Relaxed structures: I4/mmm In(101) on P63/mmc Mo2GaC(0001)

7 cells of In(101) on 9 of Mo2GaC(0001), with [12-1] along [11-20]; the film is strained by +4.5% and +3.8% in the plane and −7.0% along its normal. The learned potential PET-MAD placed the film on the substrate, for up to three pairs of terminations. DFT then relaxed up to 6 Å on each side of the interface, with the rest of the substrate held and the rest of the film rigid, and the same atoms of each slab alone.

The interface (C18Ga18In35Mo36), relaxed in r2SCAN+rVV10:
107
Lattice="9.1384 0 0 -4.5692 7.9141 0 0 0 38.4" pbc="T T F"
Ga 0.003 1.762 7.463
Ga 3.049 1.762 7.463
Ga 6.095 1.762 7.463
Ga -1.52 4.4 7.463
Ga 1.526 4.4 7.463
Ga 4.572 4.4 7.463
Ga -3.043 7.038 7.463
Ga 0.003 7.038 7.463
Ga 3.049 7.038 7.463
Mo 1.526 0.886 9.55
Mo 4.572 0.886 9.55
Mo 7.618 0.886 9.55
Mo 0.002 3.524 9.55
Mo 3.049 3.524 9.55
Mo 6.095 3.524 9.55
Mo -1.521 6.162 9.55
Mo 1.525 6.162 9.55
Mo 4.572 6.162 9.55
C 0 0.005 10.713
C 3.046 0.005 10.713
C 6.092 0.005 10.713
C -1.523 2.643 10.713
C 1.523 2.643 10.713
C 4.569 2.643 10.713
C -3.046 5.281 10.713
C 0 5.281 10.713
C 3.046 5.281 10.713
Mo 0.002 1.763 11.895
Mo 3.048 1.763 11.895
Mo 6.094 1.763 11.895
Mo -1.521 4.402 11.895
Mo 1.525 4.402 11.895
Mo 4.571 4.402 11.895
Mo -3.044 7.04 11.895
Mo 0.002 7.04 11.895
Mo 3.048 7.04 11.895
Ga 1.523 0.879 13.992
Ga 4.569 0.879 13.992
Ga 7.615 0.879 13.992
Ga 0 3.517 13.992
Ga 3.046 3.517 13.992
Ga 6.092 3.517 13.992
Ga -1.523 6.155 13.992
Ga 1.523 6.155 13.992
Ga 4.569 6.155 13.992
Mo 0.005 1.766 16.071
Mo 3.045 1.759 16.066
Mo 6.103 1.752 16.059
Mo -1.512 4.396 16.07
Mo 1.528 4.397 16.078
Mo 4.561 4.396 16.065
Mo -3.041 7.034 16.058
Mo 0.016 7.024 16.071
Mo 3.049 7.032 16.074
C 3.067 0.003 17.263
C 9.128 0.01 17.265
C -1.523 2.642 17.251
C 1.521 2.645 17.261
C 4.566 2.631 17.253
C 0.02 5.271 17.263
C 3.043 5.27 17.263
C 6.094 5.262 17.259
C 1.537 7.912 17.256
Mo 1.531 0.869 18.362
Mo 4.598 0.883 18.383
Mo 7.606 0.901 18.393
Mo -0.008 3.522 18.428
Mo 3.046 3.506 18.431
Mo 6.08 3.495 18.377
Mo -1.519 6.155 18.36
Mo 1.535 6.159 18.435
Mo 4.583 6.156 18.361
In 1.471 2.333 20.734
In 7.559 2.715 20.744
In -0.197 5.442 20.729
In 3.327 5.421 20.739
In -3.021 7.017 20.651
In 6.155 0.024 20.763
In 4.527 2.596 20.766
In 7.663 0.207 23.335
In 4.142 1.062 23.359
In 6.655 3.623 23.408
In 0.903 2.371 23.53
In 3.562 4.619 23.486
In 0.281 5.786 23.53
In -2.998 6.881 23.501
In 2.208 0.879 25.946
In -1.056 2.009 25.946
In 4.819 3.14 25.946
In 1.555 4.27 25.946
In -1.709 5.401 25.946
In 4.166 6.532 25.946
In 0.903 7.662 25.946
In 0.239 0.508 28.422
In 6.114 1.639 28.422
In 2.85 2.769 28.422
In -0.414 3.9 28.422
In 5.461 5.03 28.422
In 2.197 6.161 28.422
In -1.066 7.291 28.422
In 7.413 0.145 31.024
In 4.15 1.275 31.024
In 0.886 2.406 31.024
In 6.761 3.537 31.024
In 3.497 4.667 31.024
In 0.233 5.798 31.024
In -3.031 6.928 31.024

The strained slab of I4/mmm In(101) alone (In35), relaxed in r2SCAN+rVV10:
35
Lattice="9.1384 0 0 -4.5692 7.9141 0 0 0 24" pbc="T T F"
In 0.417 0.276 6.903
In 6.292 1.406 6.903
In 3.028 2.537 6.903
In -0.235 3.667 6.903
In 5.639 4.798 6.903
In 2.376 5.928 6.903
In -0.888 7.059 6.903
In 7.561 0.073 9.473
In 4.297 1.204 9.473
In 1.033 2.335 9.473
In 6.908 3.465 9.473
In 3.644 4.596 9.473
In 0.381 5.726 9.473
In -2.883 6.857 9.473
In 2.274 0.864 11.998
In -0.989 1.994 11.998
In 4.885 3.125 11.998
In 1.622 4.255 11.998
In -1.642 5.386 11.998
In 4.232 6.516 11.998
In 0.969 7.647 11.998
In 0.306 0.493 14.474
In 6.18 1.623 14.474
In 2.916 2.754 14.474
In -0.347 3.885 14.474
In 5.527 5.015 14.474
In 2.264 6.146 14.474
In -1 7.276 14.474
In 7.48 0.13 17.075
In 4.216 1.26 17.075
In 0.952 2.391 17.075
In 6.827 3.522 17.075
In 3.563 4.652 17.075
In 0.299 5.783 17.075
In -2.964 6.913 17.075
